Relaxed crystal structures

Ga2GeTe (Pmc21), relaxed in r2SCAN+rVV10:
{"group": "Pmc2_1", "cell": {"a": 4.194, "b": 7.221, "c": 6.902}, "sites": [["Te", "2a", 0, 0.3282, 0], ["Ge", "2b", 0.5, 0.826, 0.0006], ["Ga", "2a", 0, 0.3087, 0.3958], ["Ga", "2b", 0.5, 0.8683, 0.3512]]}

Ga2GeTe (Pmn21), relaxed in r2SCAN+rVV10:
{"group": "Pmn2_1", "cell": {"a": 4.201, "b": 8.45, "c": 5.92}, "sites": [["Ge", "2a", 0, 0.8894, 0], ["Te", "2a", 0, 0.3712, 0.0214], ["Ga", "2a", 0, 0.096, 0.2931], ["Ga", "2a", 0, 0.6559, 0.2336]]}

Ga2SbAs (Pmn21), relaxed in r2SCAN+rVV10:
{"group": "Pmn2_1", "cell": {"a": 4.141, "b": 7.181, "c": 6.822}, "sites": [["Sb", "2a", 0, 0.0874, 0], ["As", "2a", 0, 0.4252, 0.4919], ["Ga", "2a", 0, 0.1009, 0.3835], ["Ga", "2a", 0, 0.4285, 0.857]]}

Ga2SiPo (I-42d), relaxed in r2SCAN+rVV10:
{"group": "I-42d", "cell": {"a": 5.984, "c": 11.945}, "sites": [["Po", "4a", 0, 0, 0], ["Si", "4b", 0, 0, 0.5], ["Ga", "8d", 0.3108, 0.25, 0.125]]}

Ga2GeTe (Pmn21), relaxed in r2SCAN+rVV10:
{"group": "Pmn2_1", "cell": {"a": 4.171, "b": 7.276, "c": 6.919}, "sites": [["Ge", "2a", 0, 0.0602, 0], ["Te", "2a", 0, 0.4073, 0.4991], ["Ga", "2a", 0, 0.0446, 0.3525], ["Ga", "2a", 0, 0.3763, 0.8975]]}

Ga2SbAs (Pmn21), relaxed in r2SCANh:
{"group": "Pmn2_1", "cell": {"a": 4.151, "b": 14.346, "c": 6.842}, "sites": [["Sb", "2a", 0, 0.0395, 0.0054], ["Sb", "2a", 0, 0.7041, 0.5], ["As", "2a", 0, 0.5418, -0.0051], ["As", "2a", 0, 0.2153, 0.5008], ["Ga", "2a", 0, 0.0538, 0.3867], ["Ga", "2a", 0, 0.5326, 0.3616], ["Ga", "2a", 0, 0.2088, 0.8589], ["Ga", "2a", 0, 0.7055, 0.8885]]}
